Relaxed point defects in AlInTe2 (P63mc)

Each is one defect in a periodic cell, named by the atoms that it adds and removes. Nearby atoms may have rearranged, and its site needn't be the most stable one. Unless it was free, the lattice is the bulk crystal's, which may come from another functional.

One Te vacancy (Al14In14Te27, charge +2), relaxed in r2SCAN+rVV10:
55
Lattice="8.3781 7.2557 0 -2.0945 10.8835 0 0 0 17.5113" pbc="T T T"
Te -0.013 2.418 1.591
Te 6.247 6.023 1.583
Te 2.078 6.071 1.571
Te 0.016 9.663 1.578
Te 4.158 9.661 1.586
Te 2.118 13.299 1.599
Te 6.271 13.335 1.609
Al 2.089 3.642 2.68
Al 6.25 10.892 2.696
Al 6.265 18.116 2.68
Al -0.011 7.264 2.813
Al 4.167 7.25 2.797
Al 2.077 10.888 2.805
Al 4.175 14.521 2.841
In 2.398 3.838 5.32
In 5.919 11.067 5.339
In 6.276 17.742 5.32
In 4.179 7.249 5.467
In -0.02 7.256 5.487
In 2.063 10.898 5.474
In 4.191 14.531 5.535
Te 2.057 6.028 6.997
Te 6.3 6.117 7.014
Te 4.19 9.647 6.989
Te -0.026 9.733 7.006
Te 2.042 13.32 6.994
Te 6.307 13.255 7.021
Te 0.006 4.818 10.475
Te 4.205 4.835 10.479
Te 2.106 8.456 10.48
Te 6.31 8.46 10.484
Te 0.005 12.084 10.477
Te 4.191 12.085 10.48
Te 6.297 15.705 10.482
Al 2.116 3.62 11.679
Al 0.022 7.239 11.684
Al 4.216 7.252 11.686
Al -2.07 10.867 11.693
Al 2.107 10.875 11.686
Al 6.295 10.877 11.687
Al 4.207 14.501 11.688
In 2.111 3.625 14.332
In 0.018 7.25 14.341
In 4.209 7.252 14.342
In -2.073 10.877 14.348
In 2.11 10.875 14.342
In 6.301 10.879 14.34
In 4.204 14.512 14.342
Te 0.011 4.831 15.793
Te 4.193 4.832 15.793
Te 2.107 8.456 15.795
Te 6.295 8.46 15.797
Te 0.012 12.096 15.795
Te 4.199 12.089 15.788
Te 6.295 15.713 15.797

One Te vacancy (Al14In14Te27, charge -2), relaxed in r2SCAN+rVV10:
55
Lattice="8.3781 7.2557 0 -2.0945 10.8835 0 0 0 17.5113" pbc="T T T"
Te -0.099 2.342 1.592
Te 6.208 6.04 1.681
Te 0.011 9.643 1.724
Te 4.071 9.627 1.662
Te 6.24 13.306 1.698
Te 2.025 5.959 1.774
Te 2.023 13.3 1.838
Al 4.111 7.226 2.917
Al 6.198 10.815 2.94
Al 4.16 14.532 2.924
Al 1.873 3.528 3.033
Al -0.061 7.227 2.95
Al 2.068 10.854 2.985
Al 6.247 18.094 2.952
In 0.372 0.418 5.58
In 1.314 3.195 5.627
In 4.167 7.203 5.59
In -0.006 7.25 5.619
In 6.796 10.905 5.584
In 4.208 14.672 5.578
In 2.278 10.949 5.654
Te 6.512 6.288 6.913
Te 4.453 9.673 6.949
Te 1.972 13.47 6.882
Te 2.049 5.852 6.962
Te 0.143 9.677 7.047
Te 6.22 13.348 7.041
Te 4.208 4.845 10.332
Te 2.118 8.467 10.339
Te 4.186 12.092 10.335
Te -0.003 4.818 10.351
Te 6.31 8.481 10.371
Te -0.002 12.102 10.354
Te 6.293 15.732 10.363
Al 0.027 7.255 11.541
Al 2.121 3.64 11.56
Al 4.213 7.252 11.555
Al -2.073 10.892 11.586
Al 2.11 10.885 11.559
Al 6.28 10.897 11.585
Al 4.203 14.509 11.556
In 2.115 3.622 14.223
In 0.023 7.245 14.2
In 4.201 7.25 14.213
In -2.076 10.885 14.24
In 2.105 10.883 14.224
In 6.29 10.887 14.246
In 4.201 14.502 14.219
Te 0.014 4.84 15.692
Te 4.195 4.832 15.691
Te 2.096 8.455 15.68
Te 6.278 8.455 15.693
Te 0.014 12.092 15.705
Te 4.184 12.094 15.712
Te 6.3 15.707 15.681

One Te vacancy (Al14In14Te27, charge -1, atomic moments summing to 0.5 μB), relaxed in r2SCAN+rVV10:
55
Lattice="8.3781 7.2557 0 -2.0945 10.8835 0 0 0 17.5113" pbc="T T T"
Te -0.06 2.383 1.547
Te 6.254 6.045 1.706
Te 4.142 9.634 1.74
Te 0.007 9.675 1.739
Te 6.256 13.297 1.726
Te 2.036 5.996 1.761
Te 2.044 13.307 1.807
Al 4.136 7.206 2.936
Al -0.048 7.258 2.945
Al 8.354 7.29 2.921
Al 6.286 10.828 2.929
Al 4.167 14.529 2.932
Al 1.921 3.556 2.979
Al 2.086 10.873 2.981
In 0.231 0.439 5.575
In 1.434 3.24 5.603
In 4.144 7.143 5.595
In -0.054 7.293 5.604
In 6.742 10.772 5.603
In 2.232 10.932 5.642
In 4.201 14.623 5.584
Te 1.981 5.849 6.944
Te 6.479 6.248 6.945
Te 4.39 9.626 6.95
Te 1.951 13.45 6.903
Te 0.056 9.736 7.029
Te 6.238 13.263 7.011
Te 4.207 4.846 10.347
Te 2.114 8.466 10.341
Te 4.189 12.093 10.342
Te 0 4.819 10.359
Te 6.314 8.484 10.371
Te -0.001 12.104 10.359
Te 6.295 15.724 10.367
Al 0.027 7.252 11.549
Al 2.121 3.637 11.568
Al 4.216 7.26 11.557
Al -2.072 10.884 11.585
Al 2.111 10.883 11.557
Al 6.285 10.895 11.586
Al 4.205 14.507 11.564
In 2.117 3.626 14.226
In 0.022 7.253 14.208
In 4.201 7.252 14.214
In -2.078 10.882 14.239
In 2.113 10.88 14.218
In 6.29 10.888 14.243
In 4.203 14.507 14.226
Te 0.013 4.843 15.686
Te 4.197 4.837 15.694
Te 2.101 8.461 15.684
Te 6.28 8.457 15.689
Te 0.017 12.091 15.692
Te 4.185 12.095 15.708
Te 6.3 15.711 15.688

One Al vacancy (Al13In14Te28, charge -3), relaxed in r2SCAN+rVV10:
55
Lattice="8.3781 7.2557 0 -2.0945 10.8835 0 0 0 17.5113" pbc="T T T"
Te 6.239 6.055 1.728
Te 0.034 9.687 1.694
Te -0.003 2.415 1.805
Te 2.06 6.072 1.788
Te 4.242 9.689 1.817
Te 2.068 13.274 1.808
Te 6.255 13.384 1.817
Al 2.008 3.628 2.921
Al 4.224 7.203 2.919
Al -0.005 7.391 2.926
Al 2.034 10.809 2.917
Al 6.376 10.919 2.92
Al 4.11 14.63 2.925
In 6.275 18.019 4.834
In 2.033 3.609 5.585
In 4.223 7.204 5.594
In -0.013 7.352 5.602
In 2.025 10.839 5.586
In 6.328 10.878 5.574
In 4.156 14.585 5.591
Te -0.01 2.276 6.935
Te 2.071 6.046 7.042
Te 6.342 6.091 7.048
Te 4.192 9.679 7.009
Te 2.093 13.293 7.027
Te 6.271 13.314 7.024
Te -0.062 9.73 7.074
Te 0.005 4.825 10.354
Te 4.198 4.835 10.351
Te 2.107 8.461 10.358
Te 6.296 8.467 10.367
Te 0.012 12.093 10.365
Te 4.196 12.087 10.391
Te 6.291 15.715 10.372
Al 2.112 3.63 11.582
Al 0.023 7.244 11.573
Al 4.211 7.247 11.578
Al -2.074 10.883 11.573
Al 2.103 10.87 11.584
Al 6.31 10.878 11.589
Al 4.195 14.518 11.583
In 2.111 3.632 14.246
In 0.019 7.24 14.236
In 4.205 7.245 14.24
In -2.079 10.884 14.236
In 2.098 10.868 14.244
In 6.311 10.876 14.249
In 4.192 14.522 14.245
Te 0.007 4.836 15.729
Te 4.19 4.833 15.731
Te 2.106 8.45 15.712
Te 6.293 8.457 15.715
Te 0.006 12.092 15.713
Te 4.193 12.09 15.698
Te 6.296 15.717 15.702

One Al vacancy (Al13In14Te28, charge -2, atomic moments summing to 0.6 μB), loosely relaxed in r2SCAN+rVV10:
55
Lattice="8.3781 7.2557 0 -2.0945 10.8835 0 0 0 17.5113" pbc="T T T"
Te 2.079 6.061 1.673
Te 4.228 9.672 1.739
Te 2.061 13.286 1.746
Te 6.26 13.358 1.747
Te -0.002 2.346 2.008
Te 6.346 6.108 2.025
Te -0.059 9.72 1.987
Al 2.055 3.677 2.918
Al 4.15 7.23 2.921
Al 0.019 7.274 2.922
Al 2.108 10.845 2.922
Al 6.306 10.936 2.923
Al 4.118 14.535 2.935
In 8.355 7.245 4.719
In 2.11 3.684 5.582
In 0.007 7.208 5.587
In 4.105 7.253 5.579
In 2.122 10.888 5.577
In 6.231 10.917 5.577
In 4.159 14.473 5.59
Te -0.004 2.276 6.764
Te 6.382 6.133 6.783
Te -0.123 9.743 6.791
Te 2.077 6.047 7.143
Te 4.181 9.664 7.086
Te 2.081 13.296 7.088
Te 6.277 13.306 7.093
Te 0.007 4.816 10.373
Te 4.214 4.841 10.37
Te 2.094 8.471 10.376
Te 6.3 8.458 10.36
Te 0.002 12.085 10.359
Te 4.197 12.087 10.394
Te 6.295 15.723 10.362
Al 2.123 3.618 11.578
Al 0.012 7.245 11.577
Al 4.211 7.259 11.579
Al -2.077 10.879 11.587
Al 2.099 10.885 11.591
Al 6.302 10.866 11.591
Al 4.216 14.514 11.589
In 2.12 3.617 14.241
In 0.007 7.247 14.238
In 4.208 7.261 14.24
In -2.08 10.879 14.249
In 2.096 10.883 14.248
In 6.302 10.864 14.249
In 4.217 14.517 14.248
Te 0.01 4.827 15.707
Te 4.204 4.839 15.708
Te 2.095 8.46 15.705
Te 6.294 8.452 15.729
Te 0.002 12.09 15.725
Te 4.197 12.089 15.701
Te 6.299 15.721 15.726

One In vacancy (Al14In13Te28, charge -1), relaxed in r2SCAN+rVV10:
55
Lattice="8.3781 7.2557 0 -2.0945 10.8835 0 0 0 17.5113" pbc="T T T"
Te 1.985 5.761 1.569
Te 4.295 9.527 1.621
Te 6.291 13.095 1.643
Te 2.023 13.153 1.62
Te 6.263 5.911 1.706
Te 0.032 9.548 1.736
Te 0.003 1.803 2.689
Al 4.111 7.019 2.675
Al 0.006 7.148 2.735
Al 2.138 10.7 2.73
Al 4.131 14.397 2.704
Al 2.12 3.483 3.001
Al 6.25 10.747 3.015
Al -0.014 0.53 5.206
In 3.988 7.394 5.309
In -0.042 7.262 5.389
In 2.197 11.073 5.365
In 4.216 14.55 5.352
In 2.169 3.818 5.628
In 6.14 11.045 5.648
Te 6.44 6.369 6.348
Te -0.207 9.969 6.397
Te -0.01 2.506 6.932
Te 4.064 9.697 7.004
Te 2.186 13.422 7.007
Te 6.257 13.497 7.034
Te 2.062 6.242 7.051
Te 6.301 8.46 10.346
Te 0.02 12.091 10.344
Te 0.015 4.845 10.368
Te 4.222 4.858 10.353
Te 2.094 8.485 10.397
Te 4.203 12.099 10.375
Te 6.309 15.745 10.352
Al 2.131 3.625 11.555
Al 0.012 7.262 11.591
Al 4.219 7.267 11.581
Al -2.065 10.896 11.58
Al 2.111 10.902 11.599
Al 6.307 10.873 11.564
Al 4.228 14.527 11.57
In 2.134 3.618 14.21
In 0.011 7.262 14.247
In 4.217 7.257 14.236
In -2.069 10.878 14.239
In 6.303 10.861 14.213
In 4.224 14.528 14.229
In 2.105 10.886 14.255
Te 0.013 4.811 15.66
Te 4.203 4.831 15.684
Te 2.116 8.455 15.699
Te 6.311 8.462 15.703
Te -0.002 12.101 15.709
Te 4.214 12.096 15.672
Te 6.299 15.721 15.72

One interstitial Te atom (Al14In14Te29, charge -2), loosely relaxed in r2SCAN+rVV10:
57
Lattice="8.3781 7.2557 0 -2.0945 10.8835 0 0 0 17.5113" pbc="T T T"
Te 4.163 9.583 1.525
Te -0.033 2.339 1.554
Te 2.084 5.95 1.556
Te 6.307 5.983 1.586
Te -0.024 9.521 1.62
Te 2.075 13.211 1.577
Te 6.199 13.21 1.556
Al 4.172 7.175 2.749
Al 2.058 3.536 2.765
Al -0.057 7.091 2.77
Al 2.068 10.774 2.768
Al 6.231 10.796 2.764
Al 4.143 14.446 2.792
Al 6.283 18.071 2.796
In 2.056 3.525 5.42
In -0.058 7.096 5.397
In 4.166 7.172 5.397
In 2.068 10.779 5.423
In 6.244 10.794 5.421
In 4.139 14.434 5.433
In 6.271 18.072 5.437
Te 2.085 5.957 6.847
Te -0.023 9.512 6.827
Te -0.032 2.352 6.901
Te 6.265 5.986 6.867
Te 4.168 9.576 6.886
Te 2.066 13.206 6.883
Te 6.218 13.207 6.89
Te 0.03 11.706 9.865
Te -0.047 5.048 10.102
Te 4.222 4.943 10.165
Te 2.18 8.446 10.342
Te 6.086 15.759 10.316
Te 6.45 8.589 10.416
Te 4.166 12.082 10.474
Al 4.309 7.24 11.441
Al -0.082 7.356 11.366
Al 1.947 10.884 11.432
Al -1.89 10.92 11.458
Al 6.473 11.033 11.51
Al 4.028 14.564 11.51
Al 2.058 5.265 12.005
Te 1.946 2.76 12.692
In 0.23 7.066 13.994
In 4.197 7.141 14.08
In -1.905 10.796 14.144
In 1.963 10.878 14.108
In 6.463 10.903 14.168
In 4.159 14.506 14.163
In 2.11 3.502 15.282
Te 6.397 8.415 15.502
Te 4.168 12.005 15.494
Te 6.364 15.575 15.535
Te 2.155 8.407 15.558
Te 4.396 4.939 15.907
Te -0.128 4.978 15.956
Te 0.041 11.719 16.098

One interstitial Te atom (Al14In14Te29, charge -1, atomic moments summing to 0.4 μB), loosely relaxed in r2SCAN+rVV10:
57
Lattice="8.3781 7.2557 0 -2.0945 10.8835 0 0 0 17.5113" pbc="T T T"
Te 4.158 9.573 1.531
Te -0.034 2.326 1.581
Te 2.094 5.947 1.586
Te 6.307 5.98 1.602
Te -0.02 9.511 1.63
Te 2.07 13.202 1.595
Te 6.194 13.208 1.581
Al 2.058 3.529 2.785
Al -0.054 7.087 2.784
Al 4.181 7.178 2.775
Al 2.07 10.764 2.785
Al 6.222 10.785 2.771
Al 4.135 14.443 2.802
Al 6.29 18.055 2.811
In 2.06 3.522 5.435
In -0.051 7.104 5.408
In 4.18 7.181 5.423
In 2.071 10.77 5.441
In 6.236 10.786 5.424
In 4.123 14.44 5.435
In 6.291 18.066 5.449
Te -0.035 2.349 6.899
Te 2.092 5.957 6.853
Te 6.287 5.981 6.877
Te -0.016 9.508 6.853
Te 4.173 9.577 6.912
Te 2.066 13.2 6.891
Te 6.211 13.213 6.869
Te 0.037 11.783 9.855
Te -0.08 5.042 9.973
Te 4.292 4.96 10.095
Te 2.167 8.478 10.325
Te 6.425 8.576 10.443
Te 4.183 12.094 10.421
Te 6.195 15.755 10.417
Al 0.011 7.27 11.396
Al 4.287 7.25 11.438
Al 1.949 10.941 11.409
Al -1.854 10.98 11.464
Al 6.469 11.043 11.493
Al 4.073 14.551 11.506
Al 2.061 5.077 11.648
Te 1.806 2.826 12.773
In 0.115 7.06 14.071
In 4.228 7.148 14.092
In -1.895 10.831 14.137
In 1.973 10.884 14.086
In 6.471 10.934 14.152
In 4.109 14.471 14.154
In 2.1 3.526 15.377
Te 2.135 8.396 15.509
Te 6.39 8.429 15.472
Te 4.166 11.991 15.499
Te 6.324 15.598 15.494
Te 4.406 4.948 15.91
Te -0.168 4.973 16.012
Te 0.056 11.716 16.083

One interstitial Al atom (Al15In14Te28, charge +3), relaxed in r2SCAN+rVV10:
57
Lattice="8.3781 7.2557 0 -2.0945 10.8835 0 0 0 17.5113" pbc="T T T"
Te -0.009 2.421 1.592
Te 2.084 6.052 1.562
Te 6.252 6.058 1.568
Te -0.016 9.683 1.587
Te 4.167 9.666 1.574
Te 2.06 13.297 1.57
Te 6.263 13.307 1.557
Al -0.021 7.265 2.708
Al 8.341 7.251 2.747
Al 6.261 10.881 2.71
Al 4.141 14.512 2.695
Al 2.073 3.645 2.753
Al 4.155 7.258 2.786
Al 2.078 10.887 2.752
In 2.082 3.717 5.417
In -0.015 6.992 5.375
In 8.263 7.223 5.405
In 4.152 7.256 5.449
In 2.139 10.833 5.414
In 6.028 10.998 5.375
In 4.339 14.659 5.364
Te -0.018 2.421 6.943
Te 6.233 6.047 6.986
Te 2.078 6.071 6.995
Te -0.027 9.688 6.953
Te 4.187 9.656 6.984
Te 2.07 13.288 6.97
Te 6.24 13.315 6.981
Al -0.024 12.093 8.012
Te 4.228 4.844 10.399
Te 0.013 4.855 10.405
Te 2.117 8.442 10.399
Te 6.292 8.472 10.398
Te 4.239 12.086 10.404
Te 6.293 15.697 10.402
Te 0.014 12.09 10.675
Al 0.022 7.266 11.646
Al 4.223 7.254 11.632
Al 6.333 10.878 11.647
Al 4.213 14.493 11.644
Al 2.126 3.808 11.677
Al 8.25 7.16 11.677
Al 2.279 10.789 11.67
In 2.126 3.656 14.328
In 0.025 7.253 14.3
In 4.22 7.252 14.293
In 2.14 10.859 14.321
In 6.316 10.878 14.3
In 4.218 14.502 14.299
In 6.284 18.119 14.327
Te 0.02 12.089 15.7
Te 4.213 12.089 15.749
Te 0.012 4.839 15.757
Te 4.225 4.839 15.755
Te 2.115 8.445 15.752
Te 6.295 8.467 15.756
Te 6.303 15.706 15.759

One interstitial Al atom (Al15In14Te28, charge +2, atomic moments summing to 0.5 μB), relaxed in r2SCAN+rVV10:
57
Lattice="8.3781 7.2557 0 -2.0945 10.8835 0 0 0 17.5113" pbc="T T T"
Te 6.267 13.315 1.52
Te -0.032 2.435 1.614
Te 2.088 6.055 1.56
Te 6.251 6.075 1.559
Te -0.027 9.692 1.589
Te 4.156 9.666 1.562
Te 2.074 13.31 1.594
Al -0.029 7.26 2.714
Al 6.221 10.917 2.731
Al 4.18 14.536 2.712
Al 2.067 3.651 2.758
Al 4.157 7.266 2.79
Al 8.331 7.26 2.764
Al 2.077 10.886 2.756
In 2.07 3.702 5.41
In -0.003 7.083 5.378
In 8.259 7.208 5.417
In 2.133 10.83 5.409
In 6.064 10.982 5.388
In 4.331 14.581 5.366
In 4.168 7.261 5.452
Te -0.062 2.431 6.894
Te -0.03 9.649 6.93
Te 2.097 13.3 6.901
Te 6.229 6.02 6.961
Te 2.089 6.058 6.964
Te 4.165 9.667 6.976
Te 6.285 13.324 6.965
Al -0.029 12.101 8.022
Te 0.019 4.846 10.407
Te 4.221 4.837 10.398
Te 2.118 8.448 10.403
Te 6.297 8.467 10.401
Te 4.23 12.083 10.4
Te 6.294 15.704 10.403
Te 0.025 12.077 10.756
Al 4.223 7.249 11.627
Al 0.024 7.262 11.637
Al 6.327 10.879 11.638
Al 4.213 14.493 11.633
Al 2.128 3.79 11.692
Al 8.254 7.161 11.698
Al 2.282 10.786 11.697
In 2.127 3.659 14.332
In 0.025 7.253 14.292
In 4.222 7.251 14.287
In 2.151 10.845 14.336
In 6.314 10.881 14.292
In 4.219 14.501 14.288
In 6.271 18.113 14.339
Te 0.019 12.085 15.7
Te 0.01 4.84 15.756
Te 4.232 4.839 15.754
Te 2.115 8.429 15.761
Te 6.287 8.475 15.76
Te 4.216 12.092 15.752
Te 6.302 15.698 15.762

One interstitial In atom (Al14In15Te28, charge +3), loosely relaxed in r2SCAN+rVV10:
57
Lattice="8.3781 7.2557 0 -2.0945 10.8835 0 0 0 17.5113" pbc="T T T"
Te -0.005 2.476 1.503
Te 6.233 6.014 1.502
Te 0.054 9.641 1.51
Te 2.095 6.038 1.564
Te 4.183 9.682 1.567
Te 2.102 13.304 1.587
Te 6.283 13.281 1.585
Al 8.37 7.253 2.481
Al 2.079 3.622 2.729
Al -0.008 7.248 2.729
Al 4.176 7.26 2.724
Al 2.083 10.88 2.746
Al 4.191 14.517 2.741
Al 6.27 10.862 2.754
In 6.282 18.136 5.074
In 2.203 3.677 5.391
In -0.019 7.112 5.389
In 4.067 7.34 5.385
In 6.174 10.877 5.418
In 2.155 10.964 5.409
In 4.238 14.415 5.404
Te 0.029 2.36 6.696
Te 6.317 6.091 6.676
Te -0.044 9.673 6.678
Te 2.097 6.038 6.925
Te 2.126 13.329 6.93
Te 6.299 13.264 6.94
Te 4.156 9.672 6.957
In -2.085 10.868 8.522
Te 0.002 4.849 10.5
Te 4.173 4.821 10.509
Te 2.114 8.459 10.484
Te 4.189 12.09 10.484
Te 6.335 8.442 10.684
Te -0.044 12.042 10.697
Te 6.273 15.774 10.693
Al 2.083 3.666 11.746
Al 0.071 7.245 11.739
Al 4.165 7.213 11.744
Al 6.297 10.952 11.748
Al 2.171 10.832 11.757
Al 4.14 14.468 11.751
Al -2.091 10.88 12.027
In 2.092 3.606 14.402
In 0.011 7.283 14.393
In 4.207 7.265 14.399
In 2.109 10.881 14.415
In 6.291 10.883 14.404
In 4.217 14.518 14.409
In 0.003 0.002 14.629
Te 4.186 4.83 15.799
Te 0.001 4.853 15.804
Te 2.106 8.458 15.83
Te 4.194 12.1 15.832
Te 6.232 8.502 15.897
Te 0.055 12.118 15.899
Te 6.293 15.662 15.9

One interstitial In atom (Al14In15Te28, charge +1), relaxed in r2SCAN+rVV10:
57
Lattice="8.3781 7.2557 0 -2.0945 10.8835 0 0 0 17.5113" pbc="T T T"
Te -0.004 2.457 1.538
Te 2.092 6.042 1.535
Te 0.036 9.641 1.546
Te 4.186 9.677 1.522
Te 2.09 13.29 1.503
Te 6.269 13.3 1.509
Te 6.235 6.023 1.55
Al 8.369 7.251 2.586
Al 2.114 3.627 2.716
Al -0.024 7.215 2.72
Al 4.15 7.279 2.729
Al 2.106 10.899 2.727
Al 6.248 10.9 2.723
Al 4.168 14.474 2.719
In 8.376 7.259 5.189
In 2.201 3.669 5.359
In -0.027 7.132 5.361
In 4.077 7.341 5.37
In 6.171 10.933 5.373
In 2.18 10.955 5.378
In 4.186 14.388 5.37
Te 0.001 2.461 6.679
Te 6.249 6.034 6.668
Te 0.035 9.649 6.68
Te 2.089 6.042 6.888
Te 4.187 9.681 6.933
Te 2.093 13.306 6.932
Te 6.278 13.303 6.925
In 8.376 7.253 8.564
Te 0.018 4.815 10.51
Te 4.203 4.841 10.501
Te 2.083 8.45 10.503
Te 4.198 12.087 10.515
Te 6.252 8.482 10.698
Te 0.043 12.098 10.706
Te 6.289 15.666 10.705
Al 2.127 3.697 11.778
Al 0.071 7.193 11.782
Al 4.128 7.219 11.774
Al 2.182 10.826 11.778
Al 6.299 10.954 11.783
Al 4.134 14.467 11.784
Al -2.084 10.872 11.893
In 2.128 3.667 14.423
In 0.042 7.232 14.424
In 4.176 7.24 14.418
In 2.136 10.852 14.416
In 6.313 10.918 14.421
In 4.171 14.51 14.425
In -2.082 10.885 14.508
Te 6.255 8.484 15.848
Te 0.046 12.113 15.84
Te 0.02 4.829 15.884
Te 4.203 4.85 15.893
Te 2.1 8.459 15.881
Te 4.197 12.092 15.858
Te 6.296 15.683 15.852

One interstitial In atom (Al14In15Te28, charge +2, atomic moments summing to 0.6 μB), relaxed in r2SCAN+rVV10:
57
Lattice="8.3781 7.2557 0 -2.0945 10.8835 0 0 0 17.5113" pbc="T T T"
Te -0.001 2.464 1.525
Te 6.236 6.014 1.523
Te 0.046 9.641 1.527
Te 4.186 9.679 1.55
Te 2.096 6.039 1.552
Te 2.101 13.296 1.551
Te 6.28 13.287 1.557
Al 8.369 7.248 2.538
Al 2.099 3.625 2.727
Al -0.013 7.234 2.729
Al 4.167 7.266 2.729
Al 2.093 10.887 2.741
Al 6.262 10.876 2.746
Al 4.183 14.497 2.739
In 6.282 18.132 5.136
In 2.206 3.675 5.381
In -0.021 7.118 5.38
In 4.071 7.336 5.381
In 6.172 10.898 5.403
In 2.164 10.962 5.399
In 4.216 14.402 5.397
Te 0.018 2.406 6.694
Te 6.283 6.061 6.686
Te -0.004 9.657 6.691
Te 2.094 6.039 6.917
Te 4.165 9.673 6.95
Te 2.112 13.32 6.94
Te 6.292 13.275 6.94
In -2.09 10.875 8.532
Te 0.002 4.836 10.496
Te 4.185 4.834 10.499
Te 2.1 8.459 10.484
Te 4.191 12.09 10.492
Te 6.3 8.461 10.684
Te -0.006 12.073 10.693
Te 6.275 15.728 10.693
Al 2.099 3.685 11.754
Al 0.07 7.227 11.75
Al 4.15 7.219 11.752
Al 2.173 10.833 11.761
Al 6.296 10.953 11.76
Al 4.135 14.469 11.763
Al -2.084 10.879 11.964
In 2.103 3.633 14.402
In 0.021 7.262 14.398
In 4.195 7.256 14.4
In 2.12 10.872 14.409
In 6.296 10.894 14.407
In 4.195 14.512 14.411
In -2.079 10.891 14.568
Te 0.004 4.844 15.835
Te 4.189 4.839 15.836
Te 2.102 8.46 15.846
Te 4.195 12.095 15.844
Te 6.244 8.491 15.875
Te 0.056 12.12 15.876
Te 6.293 15.675 15.877

Te in place of one Al atom (Al13In14Te29, charge +1), relaxed in r2SCAN+rVV10:
56
Lattice="8.3781 7.2557 0 -2.0945 10.8835 0 0 0 17.5113" pbc="T T T"
Te 0.017 2.856 1.588
Te 5.865 5.918 1.554
Te 2.032 5.984 1.582
Te 0.397 9.447 1.628
Te 4.294 9.706 1.604
Te 2.039 13.209 1.581
Te 6.202 13.396 1.602
Te 8.358 7.25 2.476
Al 4.01 7.328 2.835
Al 4.048 14.442 2.823
Al 2.191 3.657 2.894
Al -0.013 7.116 2.867
Al 2.25 10.876 2.883
Al 6.237 11.028 2.885
In 2.171 3.669 5.538
In -0.028 7.141 5.508
In 4.05 7.325 5.48
In 8.354 7.276 5.461
In 2.172 10.939 5.525
In 6.201 10.95 5.53
In 4.134 14.435 5.476
Te -0.005 2.432 6.847
Te 6.235 6.063 6.78
Te -0.007 9.668 6.796
Te 2.081 6.052 7.04
Te 4.193 9.671 7.036
Te 6.237 13.337 7.028
Te 2.094 13.301 7.061
Te 0.012 4.824 10.482
Te 4.21 4.834 10.476
Te 2.101 8.462 10.48
Te 6.293 8.452 10.46
Te 0.008 12.086 10.451
Te 4.2 12.091 10.486
Te 6.297 15.717 10.456
Al 2.123 3.611 11.671
Al 4.211 7.249 11.677
Al 0.011 7.251 11.674
Al -2.073 10.877 11.662
Al 2.104 10.883 11.675
Al 6.3 10.864 11.672
Al 4.22 14.512 11.684
In 2.109 3.604 14.329
In 0.01 7.28 14.33
In 4.23 7.252 14.333
In -2.069 10.883 14.314
In 2.103 10.894 14.327
In 6.296 10.866 14.321
In 4.235 14.521 14.34
Te 0.006 4.843 15.756
Te 4.198 4.828 15.781
Te 2.121 8.463 15.771
Te 6.316 8.457 15.793
Te -0.002 12.08 15.803
Te 4.203 12.09 15.769
Te 6.306 15.744 15.814

Te in place of one In atom (Al14In13Te29, charge +3), relaxed in r2SCAN+rVV10:
56
Lattice="8.3781 7.2557 0 -2.0945 10.8835 0 0 0 17.5113" pbc="T T T"
Te 2.109 6.035 1.595
Te 4.2 9.663 1.62
Te 2.104 13.309 1.597
Te 6.283 13.281 1.609
Te 0.011 2.424 1.715
Te 6.281 6.039 1.719
Te 0.021 9.658 1.691
Al -2.077 10.871 2.742
Al 2.141 3.652 2.838
Al 0.001 7.19 2.812
Al 4.137 7.272 2.845
Al 2.136 10.917 2.811
Al 4.19 14.459 2.838
Al 6.244 10.894 2.854
In 2.178 3.686 5.5
In -0.03 7.133 5.465
In 4.072 7.314 5.504
In 6.182 10.936 5.52
In 2.173 10.979 5.463
In 4.17 14.409 5.503
Te 8.304 7.318 5.641
Te 0.037 9.663 6.902
Te 6.167 5.994 7.036
Te 4.148 9.681 7.038
Te 0.015 2.607 7.077
Te 2.062 6.067 7.059
Te 2.08 13.308 7.061
Te 6.273 13.321 7.053
Te 0.01 4.795 10.419
Te 4.239 4.853 10.397
Te 2.088 8.462 10.424
Te 6.283 8.465 10.435
Te 4.195 12.085 10.422
Te 6.3 15.714 10.442
Te 0.014 12.085 10.471
Al 2.145 3.636 11.599
Al 0.017 7.235 11.609
Al 4.203 7.258 11.625
Al 2.126 10.873 11.637
Al 6.282 10.872 11.633
Al 4.218 14.497 11.631
Al 6.283 18.134 11.641
In 2.135 3.664 14.288
In 0.004 7.233 14.288
In 4.194 7.257 14.288
In 8.363 7.252 14.3
In 2.119 10.868 14.291
In 6.283 10.882 14.292
In 4.194 14.505 14.293
Te 0.005 4.812 15.729
Te 2.077 8.454 15.731
Te 6.276 8.467 15.745
Te 0.003 12.105 15.685
Te 4.19 12.09 15.745
Te 6.293 15.715 15.729
Te 4.215 4.852 15.753

Te in place of one In atom (Al14In13Te29, charge +1), relaxed in r2SCAN+rVV10:
56
Lattice="8.3781 7.2557 0 -2.0945 10.8835 0 0 0 17.5113" pbc="T T T"
Te 2.073 6.045 1.527
Te 2.107 13.301 1.513
Te 4.176 9.671 1.562
Te 6.264 13.312 1.567
Te -0.01 2.364 1.777
Te 6.295 6.089 1.836
Te -0.064 9.706 1.84
Al 2.148 3.649 2.751
Al -0.016 7.182 2.816
Al 4.074 7.291 2.811
Al 2.139 10.932 2.798
Al 6.219 10.922 2.8
Al 4.154 14.456 2.816
Al 8.342 7.281 3.096
In 2.282 3.62 5.387
In 2.256 10.933 5.441
In 6.207 10.982 5.445
In -0.021 7.094 5.457
In 3.96 7.351 5.451
In 4.12 14.406 5.468
Te 8.355 7.24 5.935
Te 0.06 2.794 6.925
Te 5.926 5.962 6.916
Te 0.365 9.482 6.927
Te 2.035 5.936 7
Te 4.266 9.679 7.002
Te 2.093 13.241 7.035
Te 6.224 13.36 7.004
Te 4.2 4.84 10.439
Te 2.107 8.467 10.44
Te 6.299 8.463 10.418
Te 0 12.092 10.416
Te 4.199 12.095 10.43
Te 6.298 15.734 10.407
Te 0.004 4.84 10.459
Al 2.114 3.618 11.64
Al 0.01 7.27 11.639
Al 4.215 7.261 11.639
Al -2.078 10.885 11.638
Al 2.105 10.892 11.633
Al 6.291 10.873 11.641
Al 4.221 14.516 11.628
In 2.123 3.616 14.295
In 0 7.261 14.293
In 4.209 7.264 14.293
In -2.079 10.885 14.293
In 2.095 10.894 14.288
In 6.297 10.865 14.291
In 4.224 14.521 14.284
Te 0.009 4.827 15.735
Te 4.213 4.843 15.742
Te 2.093 8.472 15.74
Te 4.198 12.094 15.728
Te 6.298 8.458 15.762
Te -0.002 12.089 15.765
Te 6.293 15.733 15.766
